Relaxed surfaces of Ca2Cl3F (Ibam)

Miller indices refer to the conventional cell with roughly a = 13.2 Å, b = 6.6 Å, c = 6.2 Å. A slab's termination, or an adsorbate's site, needn't be the most stable one. Unless it was free, the lattice is the bulk crystal's, which may come from another functional.

A (211) slab (12 Ca, 18 Cl and 6 F atoms), relaxed in r2SCAN+rVV10 with the first 14 atoms held:
36
Lattice="7.7131 0 0 0.4623 8.9351 0 0 0 26.3399" pbc="T T F"
Cl 1.065 0.401 11.145
Cl 6.809 3.272 11.561
Cl 6.618 7.033 12.103
Cl 3.346 2.887 12.261
F 3.577 7.355 12.261
Ca 4.654 5.304 12.825
Ca 4.139 0.362 13.19
Ca 1.371 7.514 13.15
Ca 0.856 2.572 13.515
F 1.933 0.521 14.079
Cl 2.164 4.989 14.079
Cl 6.605 0.843 14.237
Cl 6.414 4.604 14.779
Cl 4.445 7.474 15.195
Cl 4.179 5.897 7.857
Cl 1.081 3.069 8.37
Cl 7.704 7.724 8.491
F 5.645 3.269 8.857
Ca 6.897 1.409 9.378
Ca 6.73 5.253 9.443
Ca 3.527 3.654 9.486
Ca 3.282 7.353 9.915
Cl 4.361 0.644 10.046
F 4.656 5.35 10.6
Cl 1.587 5.494 10.725
Cl 3.923 2.382 15.615
F 0.854 2.525 15.739
Cl 1.149 7.232 16.294
Ca 2.228 0.523 16.425
Ca 6.493 2.623 16.897
Ca 1.983 4.221 16.854
Ca 6.326 6.466 16.962
F 7.578 4.607 17.483
Cl 5.52 0.152 17.849
Cl 4.429 4.807 17.97
Cl 1.331 1.979 18.483

A (101) slab (8 Ca, 12 Cl and 4 F atoms), relaxed in r2SCAN+rVV10 with the first 12 atoms held:
24
Lattice="6.6023 0 0 -3.3012 6.9709 0 0 0 24.788" pbc="T T F"
Ca 5.283 1.162 10.231
Cl 1.158 2.163 10.712
Cl 0 6.317 11.033
F 3.301 6.317 11.033
Cl 4.459 3.501 11.355
Ca 1.982 4.501 11.836
Ca -1.982 6.826 12.952
Cl 5.445 0.855 13.433
Cl 0 5.01 13.755
F 3.301 5.01 13.755
Cl 2.143 2.193 14.076
Ca 4.621 3.194 14.557
Cl 3.176 0.493 7.887
Ca 1.283 2.321 8.013
Cl -1.181 3.353 7.996
F 0.095 0.539 8.556
Cl 2.15 4.705 8.729
Ca -1.974 5.714 9.159
Ca 1.974 5.613 15.629
Cl -2.15 6.622 16.059
F 3.206 3.817 16.232
Cl 4.482 1.003 16.792
Ca 2.018 2.035 16.775
Cl 0.125 3.863 16.901

A (100) slab (8 Ca, 12 Cl and 4 F atoms), relaxed in r2SCAN+rVV10 with the first 8 atoms held:
24
Lattice="6.0381 0 0 0 6.6023 0 0 0 26.1023" pbc="T T F"
Ca 3.019 1.319 11.199
Ca 0 5.283 11.199
Cl 0 1.158 12.309
Cl 3.019 5.445 12.309
Cl 3.019 2.143 13.793
Cl 0 4.459 13.793
Ca 0 1.982 14.903
Ca 3.019 4.621 14.903
Cl 3.019 1.167 7.474
Cl 0 5.435 7.474
Ca 0 1.247 8.618
Ca 3.019 5.355 8.618
F 1.51 0 9.924
F 4.529 0 9.924
Cl 1.51 3.301 9.885
Cl 4.529 3.301 9.885
Cl 1.51 0 16.217
Cl 4.529 0 16.217
F 1.51 3.301 16.178
F 4.529 3.301 16.178
Ca 3.019 2.054 17.484
Ca 0 4.549 17.484
Cl 0 2.134 18.629
Cl 3.019 4.468 18.629

A (211) slab (20 Ca, 30 Cl and 10 F atoms), relaxed in r2SCAN+rVV10 with the first 22 atoms held:
60
Lattice="7.7131 0 0 0.4623 8.9351 0 0 0 33.6091" pbc="T T F"
Ca 0.856 2.572 13.515
F 1.933 0.521 14.079
Cl 2.164 4.989 14.079
Cl 6.605 0.843 14.237
Cl 6.414 4.604 14.779
Cl 4.445 7.474 15.195
Cl 3.792 2.3 15.738
F 0.751 2.622 15.896
Cl 0.982 7.09 15.896
Ca 1.828 0.572 16.459
Ca 6.258 2.782 16.785
Ca 1.776 4.564 16.824
Ca 6.206 6.774 17.15
Cl 7.051 0.256 17.713
F 7.283 4.724 17.713
Cl 4.242 5.046 17.871
Cl 4.051 8.807 18.414
Cl 1.62 2.742 18.83
Cl 1.429 6.503 19.373
Cl 5.87 2.358 19.53
F 6.101 6.825 19.53
Ca 7.178 4.774 20.094
Cl 4.187 6.087 7.992
Cl 1.078 3.134 8.368
Cl 7.987 7.866 8.53
F 5.631 3.412 8.873
Ca 6.849 1.571 9.398
Ca 3.496 3.736 9.508
Ca 6.621 5.404 9.55
Cl 4.274 0.675 9.776
Ca 2.868 7.609 9.781
F 4.632 5.293 10.707
Cl 1.516 5.554 10.783
Cl 0.957 0.603 11.239
Cl 6.799 3.376 11.602
Cl 6.481 7.237 12.052
Cl 3.422 2.795 12.19
F 3.4 7.468 12.231
Ca 4.595 5.389 12.894
Ca 4.12 0.313 13.11
Ca 1.268 7.563 13.181
Ca 7.228 8.718 20.428
Ca 3.914 7.033 20.499
Ca 3.439 1.957 20.715
Cl 4.612 4.551 21.419
F 5.096 8.813 21.378
Cl 1.553 0.109 21.557
Cl 1.234 3.97 22.007
Cl 7.077 6.743 22.37
Cl 6.518 1.792 22.826
F 3.402 2.053 22.902
Cl 3.76 6.671 23.833
Ca 5.629 8.672 23.828
Ca 1.413 1.942 24.059
Ca 4.537 3.61 24.101
Ca 1.185 5.775 24.211
F 2.403 3.934 24.736
Cl 0.51 8.415 25.08
Cl 6.956 4.212 25.241
Cl 3.847 1.259 25.617
